Computed properties of Sn4O2F2IBr (Cmm2)

This crystal was derived from Sn2OFBr (Cmme; itself a constructed crystal) by replacing 50% of the Br by I in an ordered pattern.

Structure relaxed by r2SCAN in our DFT code. Also run on that structure: the hybrid HSE06 (VASP). Relaxed separately: PBEsol (our DFT code).

Computing times, on virtual CPUs of a shared AMD EPYC server
Method | k-points | One run
r2SCAN (our DFT code) | 5×5×5 | 80 s on 1 CPU
PBEsol (our DFT code) | 5×5×5 | 47 s on 1 CPU
r2SCAN (our DFT code, second run) | 5×5×5 | 69 s on 1 CPU
revM11 (VASP) | 3×3×3 | not given
HSE06 (VASP) | 3×3×3 | not given
One run is the wall time to compute the 10-atom cell from scratch, at fixed geometry with those k-points, plus any analysis of its bands, orbitals and charges, which differs between methods.

Spin-orbit coupling is left out of the properties listed below, though the crystal holds I. The formation energy's elemental references include the Br2 molecule and the I2 molecule.

Property | Method and value
Band gap (eV) | r2SCAN gives 1.90, HSE06 gives 2.32, PBEsol gives 1.18
Formation energy (eV/atom) | r2SCAN gives −1.492, PBEsol gives −1.462
Volume per atom (Å³) | r2SCAN gives 22.63, PBEsol gives 20.66
Mean static permittivity | r2SCAN gives 24.8, PBEsol gives 64.1
Bulk modulus (GPa) | PBEsol gives 40
Harmonic-mean electron mass (m_e) | r2SCAN gives 0.380, PBEsol gives 0.287

In r2SCAN the gap is indirect; the valence edge is mainly I p and Sn s; the conduction edge is mainly Sn p. revM11 typically makes a semiconductor's gap 4.3 eV too wide. The hybrid revM11 in the program VASP disagrees on the band gap, giving 7.03 eV.

At 0 K, r2SCAN finds no imaginary vibration at the zone centre.

{"space_group": "Cmm2 (No. 35)", "abc_angstrom": [5.733, 12.695, 6.219], "angles": [90, 90, 90], "sites": [["O", "4c", 0.25, 0.25, 0.0184], ["F", "4c", 0.25, 0.25, 0.4465], ["I", "2a", 0, 0, 0.7418], ["Br", "2b", 0, 0.5, 0.1818], ["Sn", "4e", 0, 0.1562, 0.2431], ["Sn", "4e", 0, 0.3429, 0.8302]]}